Relaxed structures: SrAu2SiSe4

Films of SrAu2SiSe4 with (010) faces were cut to different thicknesses. Each has the bulk's composition, and bare surfaces. Indices refer to the conventional cell of the ordered crystal (I222). The in-plane lattice was held at the bulk's, and all atoms relaxed.

SrAu2SiSe4 (I222), relaxed in HSE06:
{"group": "I222", "cell": {"a": 6.569, "b": 7.73, "c": 8.648}, "sites": [["Au", "4h", 0, 0.1927, 0.5], ["Se", "8k", 0.1928, 0.3265, 0.1587], ["Si", "2d", 0, 0.5, 0], ["Sr", "2a", 0, 0, 0]]}

The (010) surface of SrAu2SiSe4 (I222), 7.7 Å film, relaxed in HSE06:
16
Lattice="8.6492 0 0 0 6.5695 0 0 0 19.7503" pbc="T T F"
Au 0 3.285 6.275
Se 1.43 1.308 6.426
Se 7.219 5.261 6.426
Si 0 0 7.621
Sr 4.325 3.285 8.332
Se 7.27 1.26 9.048
Se 1.379 5.31 9.048
Au 0 3.285 9.239
Au 4.325 0 10.512
Se 2.946 2.025 10.702
Se 5.704 4.545 10.702
Sr 0 0 11.418
Si 4.325 3.285 12.129
Se 5.755 1.976 13.325
Se 2.894 4.593 13.325
Au 4.325 0 13.475

The (010) surface of SrAu2SiSe4 (I222), 7.7 Å film, relaxed in PBEsol:
16
Lattice="8.0115 0 0 0 6.5575 0 0 0 19.7503" pbc="T T F"
Au 0 3.279 6.405
Se 1.435 1.322 6.473
Se 6.576 5.236 6.473
Si 0 0 7.678
Sr 4.006 3.279 8.253
Se 6.626 1.259 9.097
Se 1.386 5.299 9.097
Au 0 3.279 9.289
Au 4.006 0 10.461
Se 2.62 2.02 10.654
Se 5.392 4.537 10.654
Sr 0 0 11.497
Si 4.006 3.279 12.073
Au 4.006 0 13.346
Se 5.441 1.957 13.278
Se 2.571 4.601 13.278

The (010) surface of SrAu2SiSe4 (I222), 7.7 Å film, relaxed in r2SCAN:
16
Lattice="8.4376 0 0 0 6.5795 0 0 0 19.7503" pbc="T T F"
Au 0 3.29 6.334
Se 1.435 1.314 6.45
Se 7.003 5.266 6.45
Si 0 0 7.648
Sr 4.219 3.29 8.284
Se 7.052 1.266 9.067
Se 1.386 5.314 9.067
Au 0 3.29 9.264
Au 4.219 0 10.487
Se 2.833 2.024 10.684
Se 5.604 4.556 10.684
Sr 0 0 11.466
Si 4.219 3.29 12.102
Se 5.654 1.976 13.3
Se 2.784 4.603 13.3
Au 4.219 0 13.416

The (010) surface of SrAu2SiSe4 (I222), 11.6 Å film, relaxed in HSE06:
24
Lattice="8.6492 0 0 0 6.5695 0 0 0 23.6117" pbc="T T F"
Au 0 3.285 6.435
Se 1.417 1.296 6.568
Se 7.232 5.273 6.568
Si 0 0 7.822
Sr 4.325 3.285 8.116
Se 7.281 1.257 9.233
Se 1.368 5.313 9.233
Au 0 3.285 9.404
Au 4.325 0 10.314
Se 2.942 2.013 10.483
Se 5.707 4.557 10.483
Sr 0 0 11.806
Si 4.325 3.285 11.806
Se 5.707 2.013 13.128
Se 2.942 4.557 13.128
Au 4.325 0 13.298
Au 0 3.285 14.208
Se 1.368 1.257 14.379
Se 7.281 5.313 14.379
Sr 4.325 3.285 15.496
Si 0 0 15.79
Se 7.232 1.296 17.044
Se 1.417 5.273 17.044
Au 0 3.285 17.176

The (010) surface of SrAu2SiSe4 (I222), 11.6 Å film, relaxed in PBEsol:
24
Lattice="8.0115 0 0 0 6.5575 0 0 0 23.6117" pbc="T T F"
Au 0 3.279 6.497
Se 1.421 1.311 6.552
Se 6.591 5.247 6.552
Si 0 0 7.804
Sr 4.006 3.279 8.114
Se 6.635 1.256 9.215
Se 1.377 5.302 9.215
Au 0 3.279 9.38
Au 4.006 0 10.359
Se 2.603 2.002 10.493
Se 5.408 4.555 10.493
Sr 0 0 11.806
Si 4.006 3.279 11.806
Se 5.408 2.002 13.119
Se 2.603 4.555 13.119
Au 4.006 0 13.253
Au 0 3.279 14.232
Se 1.377 1.256 14.397
Se 6.635 5.302 14.397
Sr 4.006 3.279 15.497
Si 0 0 15.807
Se 6.591 1.311 17.06
Au 0 3.279 17.115
Se 1.421 5.247 17.06

The (010) surface of SrAu2SiSe4 (I222), 11.6 Å film, relaxed in r2SCAN:
24
Lattice="8.4376 0 0 0 6.5795 0 0 0 23.6117" pbc="T T F"
Au 0 3.29 6.458
Se 1.422 1.303 6.558
Se 7.015 5.277 6.558
Si 0 0 7.808
Sr 4.219 3.29 8.099
Se 7.063 1.263 9.214
Se 1.375 5.316 9.214
Au 0 3.29 9.393
Au 4.219 0 10.332
Se 2.828 2.012 10.49
Se 5.61 4.568 10.49
Sr 0 0 11.806
Si 4.219 3.29 11.806
Se 5.61 2.012 13.121
Se 2.828 4.568 13.121
Au 4.219 0 13.28
Au 0 3.29 14.219
Se 1.375 1.263 14.398
Se 7.063 5.316 14.398
Sr 4.219 3.29 15.513
Si 0 0 15.804
Se 7.015 1.303 17.054
Se 1.422 5.277 17.054
Au 0 3.29 17.154

The (010) surface of SrAu2SiSe4 (I222), 15.4 Å film, relaxed in HSE06:
32
Lattice="8.6492 0 0 0 6.5695 0 0 0 27.4731" pbc="T T F"
Au 0 3.285 6.379
Se 1.423 1.301 6.523
Se 7.226 5.268 6.523
Si 0 0 7.756
Sr 4.325 3.285 8.182
Se 7.271 1.262 9.163
Se 1.378 5.308 9.163
Au 0 3.285 9.343
Au 4.325 0 10.409
Se 2.953 2.022 10.564
Se 5.696 4.548 10.564
Sr 0 0 11.676
Si 4.325 3.285 11.925
Se 5.696 2.016 13.246
Se 2.953 4.553 13.246
Au 4.325 0 13.393
Au 0 3.285 14.08
Se 1.372 1.269 14.227
Se 7.277 5.301 14.227
Si 0 0 15.548
Sr 4.325 3.285 15.797
Se 7.278 1.263 16.909
Se 1.372 5.306 16.909
Au 0 3.285 17.064
Au 4.325 0 18.13
Se 2.947 2.023 18.31
Se 5.703 4.547 18.31
Sr 0 0 19.292
Si 4.325 3.285 19.718
Se 5.748 1.983 20.95
Se 2.901 4.586 20.95
Au 4.325 0 21.094

The (010) surface of SrAu2SiSe4 (I222), 15.4 Å film, relaxed in PBEsol:
32
Lattice="8.0115 0 0 0 6.5575 0 0 0 27.4731" pbc="T T F"
Se 1.425 1.314 6.537
Au 0 3.279 6.476
Se 6.586 5.244 6.537
Si 0 0 7.777
Sr 4.006 3.279 8.146
Se 6.628 1.26 9.183
Se 1.384 5.298 9.183
Au 0 3.279 9.359
Au 4.006 0 10.417
Se 2.615 2.011 10.539
Se 5.396 4.546 10.539
Sr 0 0 11.724
Si 4.006 3.279 11.886
Se 5.396 2.006 13.203
Se 2.615 4.551 13.203
Au 4.006 0 13.308
Au 0 3.279 14.165
Se 1.39 1.272 14.27
Se 6.621 5.285 14.27
Si 0 0 15.587
Sr 4.006 3.279 15.749
Se 6.621 1.267 16.934
Se 1.391 5.29 16.934
Au 0 3.279 17.056
Au 4.006 0 18.114
Se 2.622 2.019 18.29
Se 5.389 4.539 18.29
Sr 0 0 19.327
Si 4.006 3.279 19.696
Se 5.431 1.965 20.936
Se 2.581 4.593 20.936
Au 4.006 0 20.997

The (010) surface of SrAu2SiSe4 (I222), 15.4 Å film, relaxed in r2SCAN:
32
Lattice="8.4376 0 0 0 6.5795 0 0 0 27.4731" pbc="T T F"
Au 0 3.29 6.417
Se 1.427 1.307 6.524
Se 7.01 5.273 6.524
Si 0 0 7.758
Sr 4.219 3.29 8.143
Se 7.054 1.268 9.159
Se 1.384 5.312 9.159
Au 0 3.29 9.348
Au 4.219 0 10.407
Se 2.838 2.02 10.549
Se 5.6 4.559 10.549
Sr 0 0 11.692
Si 4.219 3.29 11.899
Se 5.6 2.014 13.214
Se 2.838 4.565 13.214
Au 4.219 0 13.355
Au 0 3.29 14.118
Se 1.381 1.276 14.259
Se 7.057 5.304 14.259
Si 0 0 15.574
Sr 4.219 3.29 15.781
Se 7.057 1.269 16.924
Se 1.381 5.31 16.924
Au 0 3.29 17.066
Au 4.219 0 18.125
Se 2.835 2.022 18.314
Se 5.602 4.558 18.314
Sr 0 0 19.33
Si 4.219 3.29 19.715
Se 5.646 1.983 20.949
Se 2.791 4.596 20.949
Au 4.219 0 21.056

The (010) surface of SrAu2SiSe4 (I222), 19.3 Å film, relaxed in HSE06:
40
Lattice="8.6492 0 0 0 6.5695 0 0 0 31.3344" pbc="T T F"
Au 0 3.285 6.4
Se 1.421 1.299 6.539
Se 7.228 5.27 6.539
Si 0 0 7.781
Sr 4.325 3.285 8.153
Se 7.276 1.259 9.19
Se 1.373 5.31 9.19
Au 0 3.285 9.365
Au 4.325 0 10.359
Se 2.947 2.017 10.527
Se 5.702 4.552 10.527
Sr 0 0 11.725
Si 4.325 3.285 11.871
Se 5.708 2.009 13.18
Se 2.941 4.56 13.18
Au 4.325 0 13.341
Au 0 3.285 14.177
Se 1.361 1.259 14.306
Se 7.288 5.311 14.306
Si 0 0 15.667
Sr 4.325 3.285 15.667
Se 7.288 1.259 17.028
Se 1.361 5.311 17.028
Au 0 3.285 17.157
Au 4.325 0 17.994
Se 2.941 2.009 18.155
Se 5.708 4.56 18.155
Si 4.325 3.285 19.463
Sr 0 0 19.609
Se 5.702 2.017 20.808
Se 2.947 4.552 20.808
Au 4.325 0 20.975
Au 0 3.285 21.969
Se 1.373 1.259 22.144
Se 7.276 5.31 22.144
Sr 4.325 3.285 23.182
Si 0 0 23.554
Se 7.228 1.299 24.795
Se 1.421 5.27 24.795
Au 0 3.285 24.934

The (010) surface of SrAu2SiSe4 (I222), 19.3 Å film, relaxed in PBEsol:
40
Lattice="8.0115 0 0 0 6.5575 0 0 0 31.3344" pbc="T T F"
Se 1.424 1.313 6.54
Au 0 3.279 6.481
Se 6.587 5.244 6.54
Si 0 0 7.784
Sr 4.006 3.279 8.138
Se 6.63 1.259 9.191
Se 1.381 5.299 9.191
Au 0 3.279 9.364
Au 4.006 0 10.399
Se 2.611 2.009 10.527
Se 5.4 4.549 10.527
Sr 0 0 11.746
Si 4.006 3.279 11.863
Se 5.405 2.001 13.17
Se 2.606 4.557 13.17
Au 4.006 0 13.291
Au 0 3.279 14.224
Se 1.379 1.263 14.317
Se 6.632 5.294 14.317
Si 0 0 15.667
Sr 4.006 3.279 15.667
Se 6.632 1.263 17.018
Se 1.379 5.294 17.018
Au 0 3.279 17.11
Au 4.006 0 18.044
Se 2.606 2.001 18.165
Se 5.405 4.557 18.165
Si 4.006 3.279 19.471
Sr 0 0 19.589
Se 5.4 2.009 20.807
Se 2.611 4.549 20.807
Au 4.006 0 20.936
Au 0 3.279 21.971
Se 1.381 1.259 22.143
Se 6.63 5.299 22.143
Sr 4.006 3.279 23.196
Si 0 0 23.551
Se 6.587 1.313 24.794
Se 1.424 5.244 24.794
Au 0 3.279 24.854

The (010) surface of SrAu2SiSe4 (I222), 19.3 Å film, relaxed in r2SCAN:
40
Lattice="8.4376 0 0 0 6.5795 0 0 0 31.3344" pbc="T T F"
Au 0 3.29 6.423
Se 1.426 1.305 6.528
Se 7.012 5.274 6.528
Si 0 0 7.767
Sr 4.219 3.29 8.12
Se 7.057 1.266 9.17
Se 1.38 5.314 9.17
Au 0 3.29 9.354
Au 4.219 0 10.368
Se 2.833 2.017 10.521
Se 5.605 4.563 10.521
Sr 0 0 11.73
Si 4.219 3.29 11.857
Se 5.61 2.008 13.162
Se 2.828 4.571 13.162
Au 4.219 0 13.315
Au 0 3.29 14.194
Se 1.37 1.266 14.316
Se 7.067 5.313 14.316
Si 0 0 15.667
Sr 4.219 3.29 15.667
Se 7.067 1.266 17.018
Se 1.37 5.313 17.018
Au 0 3.29 17.14
Au 4.219 0 18.02
Se 2.828 2.008 18.173
Se 5.61 4.571 18.173
Si 4.219 3.29 19.477
Sr 0 0 19.604
Se 5.605 2.017 20.813
Se 2.833 4.563 20.813
Au 4.219 0 20.967
Au 0 3.29 21.981
Se 1.38 1.266 22.165
Se 7.057 5.314 22.165
Sr 4.219 3.29 23.214
Si 0 0 23.568
Se 7.012 1.305 24.807
Se 1.426 5.274 24.807
Au 0 3.29 24.912
